Relaxed structures from a DFT study of O at the coincidence interface of Cu(111) with N-terminated WC-type TaN(0001)

They can include metastable forms and reference structures, such as a clean host or a free molecule. Learned potentials proposed many of the starting structures, and made any amorphous part.

A periodic cell (Cu83N36OTa27), relaxed in r2SCAN with the first 30 atoms held:
147
Lattice="7.5849 4.3791 0 -7.5849 4.3791 0 0 0 23.9352" pbc="T T T"
Ta 0.839 1.458 19.832
Ta -1.682 2.921 19.832
Ta 3.375 2.921 19.832
Ta -4.218 4.385 19.832
Ta 0.839 4.386 19.832
Ta 5.896 4.386 19.832
Ta -1.69 5.837 19.832
Ta 3.367 5.837 19.832
Ta 0.846 7.3 19.832
N -3.373 2.922 20.979
N 1.684 2.921 20.979
N -0.844 7.301 20.979
N -0.844 1.462 21.097
N -5.901 4.381 21.088
N -0.844 4.381 21.088
N 4.212 4.381 21.088
N -3.372 5.841 21.097
N 1.684 5.841 21.097
Cu 0.449 0.778 22.65
Cu -0.899 2.923 22.65
Cu 4.158 2.923 22.65
Cu -4.611 5.063 22.65
Cu 0.446 5.063 22.65
Cu 5.502 5.063 22.65
Cu -2.079 5.157 22.65
Cu 2.977 5.157 22.65
Cu 1.63 7.302 22.65
Cu -3.373 2.922 22.855
Cu 1.684 2.921 22.855
Cu -0.844 7.301 22.855
Cu -2.105 2.172 0.836
Cu 0.395 2.199 0.834
Cu 2.952 2.172 0.835
Cu -5.904 4.383 0.767
Cu -3.36 4.401 0.832
Cu -0.847 4.384 0.77
Cu 1.698 4.4 0.835
Cu 4.21 4.383 0.769
Cu 6.754 4.4 0.834
Cu -2.132 6.58 0.836
Cu 0.424 6.552 0.833
Cu 2.923 6.578 0.835
Cu -0.851 1.469 2.893
Cu 1.675 1.461 2.871
Cu -4.645 3.662 2.871
Cu -2.109 3.659 2.869
Cu 0.412 3.662 2.871
Cu 2.951 3.656 2.871
Cu 5.47 3.664 2.874
Cu -3.376 5.847 2.893
Cu -0.849 5.841 2.872
Cu 1.678 5.846 2.893
Cu 4.204 5.838 2.872
Cu 0.424 8.037 2.871
Cu 0.41 0.744 4.932
Cu -3.376 2.929 4.93
Cu -0.851 2.937 4.931
Cu 1.681 2.932 4.931
Cu 4.216 2.935 4.934
Cu -4.639 5.124 4.93
Cu -2.106 5.125 4.93
Cu 0.418 5.119 4.939
Cu 2.944 5.114 4.935
Cu 5.471 5.126 4.941
Cu -0.844 7.313 4.934
Cu 1.681 7.306 4.934
Cu -2.108 2.209 7.005
Cu 0.397 2.21 6.986
Cu 2.962 2.216 6.986
Cu -5.91 4.395 6.955
Cu -3.363 4.407 6.977
Cu -0.849 4.397 6.981
Cu 1.678 4.397 7.006
Cu 4.209 4.396 6.985
Cu 6.72 4.404 7.006
Cu -2.109 6.583 6.995
Cu 0.419 6.57 7.005
Cu 2.942 6.562 6.989
Cu -4.583 3.632 8.949
Cu 1.69 1.557 8.965
Cu 0.381 3.669 9.047
Cu 0.352 8.022 8.998
Cu -0.873 1.484 9.131
Cu -2.109 3.696 9.058
Cu 2.959 3.685 9.065
Cu 5.434 3.658 9.069
Cu -0.856 5.828 9.065
Cu 1.673 5.837 9.134
Cu 4.217 5.838 9.059
Cu -3.366 5.868 9.099
O -5.84 4.432 10.223
Cu -3.419 2.956 10.981
Cu 1.65 2.955 10.982
Cu -0.883 7.288 10.997
Cu 4.098 2.855 11.21
Cu -0.956 2.96 11.18
Cu 0.393 5.073 11.184
Cu 2.974 5.134 11.182
Cu 5.471 5.055 11.186
Cu -2.196 5.163 11.208
Cu 0.401 0.858 11.348
Cu 1.649 7.248 11.36
N -0.842 4.383 12.746
N 4.216 4.386 12.747
N -0.832 1.462 12.756
N 1.684 5.849 12.761
N -3.337 5.853 12.771
N -3.372 2.929 12.852
N 1.687 2.919 12.857
N -5.914 4.349 12.874
N -0.832 7.302 12.877
Ta 0.848 1.459 14.041
Ta -1.679 2.917 14.012
Ta 3.377 2.915 14.002
Ta -4.217 4.4 13.984
Ta 0.841 4.38 14.008
Ta 5.894 4.384 14.02
Ta -1.682 5.835 14.016
Ta 3.374 5.837 14.016
Ta 0.837 7.299 14.061
N -0.843 1.461 15.509
N -3.369 2.918 15.503
N 1.688 2.92 15.51
N -5.9 4.382 15.533
N -0.84 4.377 15.5
N 4.214 4.38 15.501
N -3.371 5.84 15.506
N 1.688 5.836 15.51
N -0.847 7.303 15.523
Ta 0.844 1.462 16.933
Ta -1.686 2.92 16.922
Ta 3.371 2.92 16.922
Ta -4.212 4.38 16.923
Ta 0.844 4.379 16.924
Ta 5.898 4.381 16.927
Ta -1.686 5.84 16.925
Ta 3.372 5.84 16.923
Ta 0.843 7.299 16.938
N -0.845 1.463 18.346
N -3.372 2.921 18.337
N 1.686 2.923 18.339
N -5.898 4.382 18.347
N -0.843 4.38 18.342
N 4.213 4.381 18.343
N -3.372 5.84 18.343
N 1.686 5.838 18.346
N -0.846 7.299 18.341

A periodic cell (Cu83N36OTa27), relaxed in r2SCAN with the first 30 atoms held:
147
Lattice="7.5849 4.3791 0 -7.5849 4.3791 0 0 0 23.9352" pbc="T T T"
Ta 0.839 1.458 19.832
Ta -1.682 2.921 19.832
Ta 3.375 2.921 19.832
Ta -4.218 4.385 19.832
Ta 0.839 4.386 19.832
Ta 5.896 4.386 19.832
Ta -1.69 5.837 19.832
Ta 3.367 5.837 19.832
Ta 0.846 7.3 19.832
N -3.373 2.922 20.979
N 1.684 2.921 20.979
N -0.844 7.301 20.979
N -0.844 1.462 21.097
N -5.901 4.381 21.088
N -0.844 4.381 21.088
N 4.212 4.381 21.088
N -3.372 5.841 21.097
N 1.684 5.841 21.097
Cu 0.449 0.778 22.65
Cu -0.899 2.923 22.65
Cu 4.158 2.923 22.65
Cu -4.611 5.063 22.65
Cu 0.446 5.063 22.65
Cu 5.502 5.063 22.65
Cu -2.079 5.157 22.65
Cu 2.977 5.157 22.65
Cu 1.63 7.302 22.65
Cu -3.373 2.922 22.855
Cu 1.684 2.921 22.855
Cu -0.844 7.301 22.855
Cu -2.101 2.17 0.841
Cu 0.399 2.197 0.844
Cu 2.955 2.17 0.844
Cu -5.9 4.382 0.778
Cu -3.357 4.397 0.842
Cu -0.843 4.38 0.778
Cu 1.7 4.397 0.844
Cu 4.213 4.38 0.777
Cu 6.757 4.397 0.842
Cu 0.426 6.549 0.842
Cu -2.129 6.576 0.843
Cu 2.927 6.575 0.842
Cu -0.845 1.461 2.911
Cu 1.682 1.456 2.89
Cu -4.637 3.657 2.887
Cu -2.1 3.652 2.886
Cu 0.419 3.657 2.889
Cu 2.957 3.652 2.888
Cu 5.476 3.656 2.888
Cu -3.369 5.841 2.911
Cu -0.845 5.836 2.888
Cu 1.684 5.844 2.911
Cu 4.211 5.836 2.886
Cu 0.428 8.032 2.887
Cu 0.425 0.737 4.959
Cu -3.364 2.925 4.952
Cu -0.835 2.925 4.956
Cu 1.692 2.925 4.962
Cu 4.22 2.924 4.959
Cu -4.631 5.116 4.957
Cu -2.097 5.111 4.961
Cu 0.428 5.115 4.96
Cu 2.954 5.114 4.956
Cu 5.477 5.113 4.961
Cu -0.836 7.304 4.955
Cu 1.693 7.311 4.961
Cu -2.096 2.196 7.019
Cu 0.423 2.19 7.037
Cu 2.966 2.195 7.036
Cu -5.893 4.396 7.018
Cu -3.365 4.389 7.019
Cu -0.827 4.381 7.018
Cu 1.69 4.394 7.036
Cu 4.213 4.382 7.017
Cu 6.742 4.39 7.021
Cu -2.099 6.566 7.021
Cu 0.437 6.579 7.021
Cu 2.955 6.574 7.019
Cu -0.866 1.45 9.127
Cu 1.712 1.408 9.101
Cu 5.459 3.637 9.071
Cu -4.642 3.658 9.068
Cu -2.091 3.666 9.069
Cu 0.368 3.668 9.102
Cu 2.998 3.703 9.097
Cu -3.335 5.828 9.127
Cu -0.807 5.833 9.071
Cu 4.225 5.832 9.068
Cu 1.692 5.88 9.127
Cu 0.424 8.067 9.072
O 1.697 2.928 10.305
Cu -3.367 2.925 10.989
Cu -0.84 7.306 10.989
Cu 0.461 0.817 11.217
Cu -0.928 2.92 11.22
Cu 4.129 2.916 11.216
Cu -4.582 5.04 11.219
Cu 0.477 5.044 11.216
Cu 5.51 5.06 11.188
Cu -2.069 5.168 11.188
Cu 2.994 5.195 11.219
Cu 1.627 7.307 11.188
N -0.832 1.469 12.748
N -5.899 4.388 12.742
N -0.838 4.381 12.742
N 4.21 4.38 12.742
N -3.382 5.849 12.748
N 1.685 5.83 12.748
N -3.371 2.923 12.869
N 1.685 2.923 12.913
N -0.843 7.301 12.861
Ta 0.849 1.468 14
Ta -1.686 2.923 14.019
Ta 3.363 2.925 13.999
Ta -4.214 4.382 14.02
Ta 0.845 4.373 13.999
Ta 5.895 4.393 14.005
Ta -1.693 5.832 14.006
Ta 3.371 5.842 14.019
Ta 0.855 7.301 14.006
N -0.844 1.462 15.5
N -3.371 2.922 15.511
N 1.685 2.922 15.534
N -5.899 4.381 15.5
N -0.845 4.382 15.499
N 4.214 4.383 15.499
N -3.372 5.841 15.5
N 1.685 5.842 15.5
N -0.843 7.301 15.496
Ta 0.842 1.462 16.924
Ta -1.686 2.922 16.923
Ta 3.371 2.922 16.924
Ta -4.214 4.382 16.923
Ta 0.842 4.382 16.924
Ta 5.899 4.381 16.919
Ta -1.686 5.842 16.919
Ta 3.37 5.841 16.923
Ta 0.841 7.301 16.919
N -0.844 1.461 18.343
N -3.372 2.921 18.338
N 1.685 2.922 18.339
N -5.901 4.381 18.342
N -0.844 4.382 18.342
N 4.214 4.381 18.342
N -3.371 5.842 18.343
N 1.684 5.842 18.343
N -0.844 7.301 18.336

A periodic cell (Cu84N36OTa27), relaxed in r2SCAN with the first 30 atoms held:
148
Lattice="7.5849 4.3791 0 -7.5849 4.3791 0 0 0 23.9352" pbc="T T T"
Ta 0.839 1.458 19.832
Ta -1.682 2.921 19.832
Ta 3.375 2.921 19.832
Ta -4.218 4.385 19.832
Ta 0.839 4.386 19.832
Ta 5.896 4.386 19.832
Ta -1.69 5.837 19.832
Ta 3.367 5.837 19.832
Ta 0.846 7.3 19.832
N -3.373 2.922 20.979
N 1.684 2.921 20.979
N -0.844 7.301 20.979
N -0.844 1.462 21.097
N -5.901 4.381 21.088
N -0.844 4.381 21.088
N 4.212 4.381 21.088
N -3.372 5.841 21.097
N 1.684 5.841 21.097
Cu 0.449 0.778 22.65
Cu -0.899 2.923 22.65
Cu 4.158 2.923 22.65
Cu -4.611 5.063 22.65
Cu 0.446 5.063 22.65
Cu 5.502 5.063 22.65
Cu -2.079 5.157 22.65
Cu 2.977 5.157 22.65
Cu 1.63 7.302 22.65
Cu -3.373 2.922 22.855
Cu 1.684 2.921 22.855
Cu -0.844 7.301 22.855
Cu -2.102 2.165 0.829
Cu 0.397 2.193 0.831
Cu 2.954 2.166 0.83
Cu -5.901 4.377 0.765
Cu -3.357 4.394 0.828
Cu -0.844 4.377 0.765
Cu 1.7 4.394 0.83
Cu 4.213 4.375 0.765
Cu 6.757 4.394 0.83
Cu 0.428 6.545 0.829
Cu -2.13 6.571 0.829
Cu 2.926 6.571 0.83
Cu 1.679 1.448 2.864
Cu -0.844 1.453 2.886
Cu -4.638 3.648 2.861
Cu -2.1 3.642 2.859
Cu 2.954 3.644 2.864
Cu 5.476 3.647 2.861
Cu 0.417 3.651 2.863
Cu -3.373 5.832 2.88
Cu -0.844 5.828 2.863
Cu 1.686 5.833 2.887
Cu 4.21 5.822 2.861
Cu 0.429 8.025 2.864
Cu 0.424 0.725 4.929
Cu -3.366 2.904 4.91
Cu -0.838 2.914 4.92
Cu 1.682 2.917 4.921
Cu 4.219 2.91 4.913
Cu -4.636 5.102 4.914
Cu -2.099 5.101 4.913
Cu 0.427 5.107 4.926
Cu 2.954 5.098 4.928
Cu 5.483 5.093 4.921
Cu -0.831 7.295 4.918
Cu 1.692 7.292 4.924
Cu -3.367 4.37 6.949
Cu -2.095 2.155 6.961
Cu 0.416 2.177 6.991
Cu 2.94 2.189 6.954
Cu 4.221 4.349 6.963
Cu -5.895 4.374 6.968
Cu -0.824 4.375 6.962
Cu 1.687 4.377 6.991
Cu 6.751 4.372 6.991
Cu 2.956 6.544 6.981
Cu -2.082 6.561 6.96
Cu 0.44 6.562 6.991
Cu -2.025 3.568 8.939
Cu -3.382 5.951 8.948
Cu 1.68 1.439 9.032
Cu -4.698 3.587 8.99
Cu 5.486 3.635 9.042
Cu 2.946 3.653 9.044
Cu -0.793 5.822 9.045
Cu 4.229 5.765 9.007
Cu 0.437 8.036 9.048
Cu -0.841 1.429 9.109
Cu 0.419 3.63 9.052
Cu 1.703 5.811 9.109
O -3.239 4.479 10.21
Cu -3.396 2.703 10.996
Cu 1.687 2.879 10.988
Cu -0.82 7.323 10.983
Cu 0.39 0.762 11.179
Cu -0.87 2.887 11.192
Cu 4.16 2.875 11.181
Cu 0.502 5.023 11.176
Cu 5.493 5.017 11.186
Cu 2.972 5.061 11.186
Cu 1.615 7.227 11.187
Cu -4.799 5.024 11.268
Cu -1.893 5.249 11.368
N -0.842 1.46 12.764
N -5.906 4.386 12.77
N -0.821 4.375 12.782
N 4.213 4.383 12.77
N 1.68 5.837 12.764
N -3.378 5.859 12.783
N -3.372 2.924 12.873
N 1.679 2.925 12.874
N -0.837 7.314 12.87
Ta 0.836 1.46 14.021
Ta -1.689 2.926 14.021
Ta 3.374 2.927 14.022
Ta -4.211 4.386 14.023
Ta 0.842 4.388 14.03
Ta 5.886 4.389 14.019
Ta -1.69 5.843 14.041
Ta 3.363 5.843 14.021
Ta 0.843 7.297 14.019
N -0.847 1.463 15.507
N -3.373 2.923 15.517
N 1.684 2.922 15.518
N -5.904 4.384 15.507
N -0.846 4.384 15.514
N 4.211 4.384 15.513
N -3.372 5.845 15.514
N 1.684 5.844 15.511
N -0.846 7.302 15.515
Ta 0.84 1.463 16.926
Ta -1.688 2.923 16.928
Ta 3.368 2.923 16.929
Ta -4.216 4.382 16.928
Ta 0.841 4.382 16.929
Ta 5.897 4.383 16.927
Ta -1.687 5.843 16.932
Ta 3.369 5.843 16.927
Ta 0.841 7.303 16.927
N -0.845 1.463 18.346
N -3.373 2.922 18.34
N 1.683 2.922 18.34
N -5.901 4.382 18.344
N -0.844 4.382 18.346
N 4.212 4.383 18.344
N -3.374 5.842 18.347
N 1.684 5.842 18.346
N -0.844 7.302 18.34

A periodic cell (Cu83N36OTa27), relaxed in r2SCAN with the first 30 atoms held:
147
Lattice="7.5849 4.3791 0 -7.5849 4.3791 0 0 0 23.9352" pbc="T T T"
Ta 0.839 1.458 19.832
Ta -1.682 2.921 19.832
Ta 3.375 2.921 19.832
Ta -4.218 4.385 19.832
Ta 0.839 4.386 19.832
Ta 5.896 4.386 19.832
Ta -1.69 5.837 19.832
Ta 3.367 5.837 19.832
Ta 0.846 7.3 19.832
N -3.373 2.922 20.979
N 1.684 2.921 20.979
N -0.844 7.301 20.979
N -0.844 1.462 21.097
N -5.901 4.381 21.088
N -0.844 4.381 21.088
N 4.212 4.381 21.088
N -3.372 5.841 21.097
N 1.684 5.841 21.097
Cu 0.449 0.778 22.65
Cu -0.899 2.923 22.65
Cu 4.158 2.923 22.65
Cu -4.611 5.063 22.65
Cu 0.446 5.063 22.65
Cu 5.502 5.063 22.65
Cu -2.079 5.157 22.65
Cu 2.977 5.157 22.65
Cu 1.63 7.302 22.65
Cu -3.373 2.922 22.855
Cu 1.684 2.921 22.855
Cu -0.844 7.301 22.855
Cu -2.097 2.168 0.842
Cu 0.406 2.194 0.846
Cu 2.96 2.167 0.84
Cu -5.895 4.378 0.775
Cu -3.349 4.394 0.842
Cu -0.838 4.377 0.78
Cu 1.704 4.394 0.844
Cu 4.217 4.377 0.775
Cu 6.762 4.396 0.842
Cu 0.431 6.547 0.843
Cu -2.122 6.572 0.843
Cu 2.932 6.572 0.842
Cu -0.832 1.46 2.912
Cu 1.695 1.452 2.891
Cu -4.627 3.65 2.881
Cu -2.088 3.644 2.893
Cu 2.966 3.645 2.886
Cu 0.43 3.651 2.896
Cu 5.487 3.653 2.881
Cu -3.359 5.836 2.904
Cu -0.832 5.83 2.894
Cu 1.693 5.836 2.91
Cu 4.219 5.828 2.886
Cu 0.438 8.03 2.886
Cu 4.246 2.916 4.947
Cu -4.608 5.102 4.948
Cu 0.445 0.734 4.961
Cu -3.353 2.913 4.957
Cu -0.817 2.92 4.972
Cu 1.712 2.917 4.969
Cu -2.086 5.107 4.954
Cu 0.441 5.108 4.969
Cu 2.969 5.104 4.954
Cu 5.499 5.112 4.953
Cu -0.819 7.305 4.955
Cu 1.707 7.298 4.95
Cu -2.073 2.199 7.034
Cu 0.437 2.193 7.041
Cu 3.008 2.174 6.999
Cu -5.869 4.37 6.987
Cu -3.34 4.375 7.03
Cu -0.819 4.379 7.019
Cu 1.698 4.392 7.027
Cu 4.248 4.378 6.985
Cu 6.77 4.401 7.025
Cu 2.965 6.548 7.023
Cu -2.072 6.56 7.026
Cu 0.446 6.564 7.03
Cu 1.751 1.341 9.066
Cu -4.635 3.634 9.06
Cu -2.049 3.667 9.082
Cu 3.055 3.705 9.053
Cu 5.478 3.652 9.062
Cu -3.328 5.828 9.129
Cu -0.797 5.8 9.073
Cu 4.254 5.841 9.07
Cu 1.694 5.851 9.145
Cu 0.429 8.035 9.068
Cu -0.83 1.473 9.153
O 1.16 3.2 9.155
Cu -3.392 2.931 10.988
Cu 1.53 3.005 10.978
Cu -0.861 7.309 10.987
Cu 0.419 0.773 11.219
Cu 4.12 2.926 11.205
Cu -4.622 5.073 11.209
Cu 0.388 5.141 11.236
Cu 5.489 5.065 11.192
Cu -2.102 5.168 11.186
Cu 2.962 5.182 11.214
Cu 1.623 7.31 11.191
Cu -0.98 2.926 11.252
N -5.903 4.382 12.745
N -0.853 4.38 12.75
N 4.208 4.385 12.744
N -3.378 5.846 12.747
N -0.848 1.468 12.763
N 1.686 2.919 12.821
N 1.685 5.84 12.76
N -3.374 2.924 12.87
N -0.849 7.302 12.864
Ta 0.838 1.456 14.01
Ta -1.688 2.921 14.023
Ta 3.373 2.923 14.007
Ta -4.219 4.384 14.014
Ta 0.836 4.384 14.009
Ta 5.894 4.384 14.014
Ta -1.692 5.838 14.015
Ta 3.367 5.838 14.016
Ta 0.843 7.301 14.015
N -0.845 1.461 15.505
N -3.374 2.921 15.512
N 1.683 2.921 15.494
N -5.902 4.381 15.501
N -0.845 4.381 15.503
N 4.211 4.381 15.501
N -3.375 5.841 15.501
N 1.682 5.84 15.503
N -0.846 7.301 15.509
Ta 0.841 1.462 16.92
Ta -1.688 2.921 16.925
Ta 3.368 2.921 16.919
Ta -4.216 4.382 16.923
Ta 0.84 4.381 16.92
Ta 5.897 4.381 16.923
Ta -1.688 5.841 16.923
Ta 3.369 5.841 16.924
Ta 0.84 7.3 16.923
N -0.844 1.461 18.343
N -3.373 2.922 18.338
N 1.684 2.922 18.335
N -5.902 4.382 18.342
N -0.844 4.381 18.342
N 4.212 4.38 18.341
N -3.373 5.842 18.343
N 1.683 5.84 18.343
N -0.845 7.301 18.337

A periodic cell (Cu84N36OTa27), relaxed in r2SCAN with the first 30 atoms held:
148
Lattice="7.5849 4.3791 0 -7.5849 4.3791 0 0 0 23.9352" pbc="T T T"
Ta 0.839 1.458 19.832
Ta -1.682 2.921 19.832
Ta 3.375 2.921 19.832
Ta -4.218 4.385 19.832
Ta 0.839 4.386 19.832
Ta 5.896 4.386 19.832
Ta -1.69 5.837 19.832
Ta 3.367 5.837 19.832
Ta 0.846 7.3 19.832
N -3.373 2.922 20.979
N 1.684 2.921 20.979
N -0.844 7.301 20.979
N -0.844 1.462 21.097
N -5.901 4.381 21.088
N -0.844 4.381 21.088
N 4.212 4.381 21.088
N -3.372 5.841 21.097
N 1.684 5.841 21.097
Cu 0.449 0.778 22.65
Cu -0.899 2.923 22.65
Cu 4.158 2.923 22.65
Cu -4.611 5.063 22.65
Cu 0.446 5.063 22.65
Cu 5.502 5.063 22.65
Cu -2.079 5.157 22.65
Cu 2.977 5.157 22.65
Cu 1.63 7.302 22.65
Cu -3.373 2.922 22.855
Cu 1.684 2.921 22.855
Cu -0.844 7.301 22.855
Cu -2.102 2.165 0.828
Cu 0.398 2.192 0.827
Cu 2.956 2.165 0.827
Cu -5.9 4.377 0.761
Cu -3.356 4.395 0.827
Cu -0.844 4.377 0.764
Cu 1.701 4.393 0.83
Cu 4.213 4.377 0.763
Cu 6.757 4.395 0.828
Cu 0.428 6.544 0.826
Cu -2.129 6.573 0.829
Cu 2.926 6.572 0.829
Cu 1.682 1.448 2.857
Cu -0.845 1.457 2.881
Cu -2.102 3.646 2.858
Cu 0.419 3.648 2.859
Cu 2.958 3.643 2.859
Cu -4.638 3.65 2.858
Cu 5.476 3.653 2.861
Cu -3.369 5.836 2.881
Cu -0.844 5.828 2.859
Cu 1.685 5.833 2.881
Cu 4.209 5.827 2.86
Cu 0.429 8.024 2.857
Cu 0.422 0.727 4.91
Cu -3.368 2.915 4.914
Cu -0.844 2.919 4.916
Cu 1.691 2.912 4.914
Cu 4.227 2.917 4.918
Cu -4.628 5.106 4.911
Cu -2.097 5.108 4.915
Cu 0.426 5.097 4.917
Cu 2.952 5.096 4.917
Cu 5.477 5.11 4.919
Cu -0.836 7.295 4.915
Cu 1.691 7.29 4.91
Cu -5.893 4.374 6.932
Cu -2.101 2.19 6.983
Cu 0.405 2.188 6.96
Cu 2.98 2.193 6.963
Cu -3.349 4.392 6.96
Cu -0.837 4.374 6.964
Cu 1.687 4.369 6.983
Cu 4.22 4.374 6.963
Cu 6.729 4.39 6.964
Cu 0.436 6.54 6.961
Cu 2.952 6.538 6.962
Cu -2.095 6.562 6.983
Cu 1.697 1.539 8.921
Cu -4.558 3.593 8.919
Cu 0.35 7.984 8.921
Cu 0.398 3.642 9.035
Cu 5.46 3.646 9.034
Cu -2.088 3.668 9.035
Cu 2.97 3.662 9.034
Cu -0.821 5.808 9.035
Cu 4.231 5.809 9.035
Cu -0.86 1.465 9.099
Cu -3.344 5.847 9.098
Cu 1.694 5.805 9.098
O -5.892 4.374 10.216
Cu -3.369 2.905 10.974
Cu 1.699 2.918 10.974
Cu -0.845 7.298 10.974
Cu -0.92 2.941 11.165
Cu 4.189 2.939 11.164
Cu 0.442 5.017 11.165
Cu 2.995 5.115 11.163
Cu 5.476 5.063 11.162
Cu -2.036 5.158 11.164
Cu 0.328 0.852 11.327
Cu -4.469 5.127 11.324
Cu 1.629 7.139 11.318
N -0.843 4.382 12.741
N 4.214 4.383 12.748
N -0.84 1.468 12.768
N -3.369 5.836 12.769
N 1.677 5.841 12.77
N -3.375 2.928 12.861
N 1.682 2.917 12.862
N -5.9 4.385 12.861
N -0.838 7.302 12.861
Ta 0.843 1.462 14.047
Ta -1.684 2.924 14.012
Ta 3.374 2.926 14.02
Ta -4.214 4.381 14.047
Ta 0.84 4.382 14.013
Ta 5.894 4.383 14.021
Ta -1.685 5.839 14.012
Ta 3.371 5.836 14.02
Ta 0.843 7.302 14.046
N -0.845 1.462 15.513
N -3.371 2.919 15.515
N 1.687 2.923 15.515
N -5.9 4.381 15.535
N -0.843 4.381 15.5
N 4.213 4.381 15.504
N -3.371 5.842 15.513
N 1.685 5.84 15.513
N -0.846 7.301 15.515
Ta 0.842 1.463 16.935
Ta -1.686 2.921 16.925
Ta 3.371 2.922 16.926
Ta -4.213 4.381 16.935
Ta 0.842 4.381 16.925
Ta 5.898 4.382 16.927
Ta -1.686 5.841 16.925
Ta 3.37 5.84 16.927
Ta 0.841 7.3 16.935
N -0.846 1.463 18.347
N -3.371 2.92 18.341
N 1.685 2.924 18.34
N -5.9 4.382 18.349
N -0.844 4.381 18.343
N 4.213 4.381 18.345
N -3.371 5.842 18.346
N 1.685 5.839 18.346
N -0.846 7.3 18.341

A periodic cell (Cu83N36OTa27), relaxed in r2SCAN with the first 30 atoms held:
147
Lattice="7.5849 4.3791 0 -7.5849 4.3791 0 0 0 23.9352" pbc="T T T"
Ta 0.839 1.458 19.832
Ta -1.682 2.921 19.832
Ta 3.375 2.921 19.832
Ta -4.218 4.385 19.832
Ta 0.839 4.386 19.832
Ta 5.896 4.386 19.832
Ta -1.69 5.837 19.832
Ta 3.367 5.837 19.832
Ta 0.846 7.3 19.832
N -3.373 2.922 20.979
N 1.684 2.921 20.979
N -0.844 7.301 20.979
N -0.844 1.462 21.097
N -5.901 4.381 21.088
N -0.844 4.381 21.088
N 4.212 4.381 21.088
N -3.372 5.841 21.097
N 1.684 5.841 21.097
Cu 0.449 0.778 22.65
Cu -0.899 2.923 22.65
Cu 4.158 2.923 22.65
Cu -4.611 5.063 22.65
Cu 0.446 5.063 22.65
Cu 5.502 5.063 22.65
Cu -2.079 5.157 22.65
Cu 2.977 5.157 22.65
Cu 1.63 7.302 22.65
Cu -3.373 2.922 22.855
Cu 1.684 2.921 22.855
Cu -0.844 7.301 22.855
Cu -2.103 2.17 0.837
Cu 0.398 2.198 0.837
Cu 2.957 2.171 0.838
Cu -5.901 4.381 0.773
Cu -3.358 4.399 0.838
Cu -0.845 4.382 0.773
Cu 1.701 4.398 0.838
Cu 4.212 4.382 0.774
Cu 6.758 4.398 0.837
Cu 0.426 6.548 0.838
Cu -2.129 6.576 0.84
Cu 2.927 6.577 0.84
Cu -0.842 1.465 2.898
Cu 1.685 1.459 2.875
Cu -4.638 3.659 2.884
Cu -2.1 3.654 2.877
Cu 0.42 3.661 2.876
Cu 2.959 3.655 2.88
Cu 5.476 3.658 2.878
Cu -3.371 5.845 2.902
Cu -0.845 5.837 2.884
Cu 1.686 5.843 2.903
Cu 4.212 5.837 2.88
Cu 0.429 8.031 2.877
Cu 0.436 0.732 4.933
Cu -3.362 2.926 4.942
Cu -0.837 2.933 4.938
Cu 1.701 2.934 4.942
Cu 4.225 2.931 4.948
Cu -4.624 5.122 4.949
Cu -2.103 5.116 4.948
Cu 0.426 5.116 4.95
Cu 2.957 5.119 4.949
Cu 5.483 5.118 4.945
Cu -0.836 7.3 4.949
Cu 1.693 7.301 4.95
Cu 0.45 2.242 6.947
Cu -2.111 2.211 7.01
Cu 2.979 2.196 7.018
Cu -5.848 4.362 6.972
Cu -3.357 4.392 7.028
Cu -0.845 4.394 7.003
Cu 1.689 4.394 7.023
Cu 4.212 4.393 7.004
Cu 6.718 4.357 6.971
Cu -2.103 6.572 7.021
Cu 0.446 6.568 7.022
Cu 2.962 6.562 7.03
O -0.086 1.069 8.422
Cu 1.746 1.456 9.097
Cu -4.638 3.634 9.071
Cu 0.394 3.645 9.078
Cu 5.446 3.639 9.075
Cu -2.09 3.661 9.071
Cu 2.963 3.682 9.076
Cu -3.371 5.84 9.149
Cu -0.828 5.818 9.073
Cu 1.685 5.843 9.147
Cu 4.265 5.826 9.073
Cu 0.43 8.021 9.1
Cu -3.358 2.915 10.992
Cu 1.702 2.927 11.001
Cu -0.849 7.281 10.999
Cu 0.449 0.78 11.238
Cu -0.891 2.891 11.168
Cu 4.185 2.919 11.211
Cu 0.462 5.036 11.207
Cu -4.604 5.062 11.204
Cu -2.071 5.129 11.204
Cu 5.532 5.069 11.168
Cu 3.005 5.16 11.203
Cu 1.627 7.288 11.203
N -0.845 1.462 12.737
N -5.896 4.38 12.757
N -0.843 4.39 12.758
N 4.207 4.38 12.759
N -3.374 5.84 12.761
N 1.683 5.844 12.755
N -3.372 2.923 12.868
N 1.682 2.922 12.874
N -0.845 7.303 12.871
Ta 0.84 1.458 14.019
Ta -1.68 2.924 14.01
Ta 3.374 2.92 14.018
Ta -4.215 4.385 14.017
Ta 0.839 4.384 14.016
Ta 5.894 4.387 14.013
Ta -1.688 5.838 14.018
Ta 3.367 5.836 14.013
Ta 0.846 7.303 14.015
N -0.844 1.462 15.501
N -3.371 2.921 15.509
N 1.684 2.921 15.512
N -5.9 4.381 15.505
N -0.843 4.382 15.505
N 4.212 4.381 15.504
N -3.372 5.841 15.507
N 1.685 5.841 15.504
N -0.843 7.301 15.51
Ta 0.842 1.462 16.924
Ta -1.687 2.921 16.922
Ta 3.369 2.921 16.925
Ta -4.215 4.381 16.924
Ta 0.842 4.381 16.924
Ta 5.898 4.381 16.923
Ta -1.686 5.842 16.925
Ta 3.37 5.841 16.923
Ta 0.841 7.301 16.924
N -0.844 1.462 18.344
N -3.372 2.922 18.338
N 1.684 2.921 18.338
N -5.901 4.381 18.343
N -0.844 4.381 18.343
N 4.213 4.382 18.343
N -3.372 5.841 18.344
N 1.685 5.841 18.344
N -0.844 7.301 18.338
